Relaxed crystal structures

Co2AsS3 (P21), relaxed in PBEsol:
{"group": "P2_1", "cell": {"a": 5.43, "b": 5.444, "c": 5.45, "beta": 90.86}, "sites": [["Co", "2a", 0.0007, 0, 0.239], ["Co", "2a", 0.4912, 0.9909, 0.751], ["As", "2a", 0.1224, 0.6172, 0.3752], ["S", "2a", 0.3755, 0.3717, 0.8726], ["S", "2a", 0.1189, 0.8736, 0.8723], ["S", "2a", 0.3763, 0.1156, 0.3685]]}
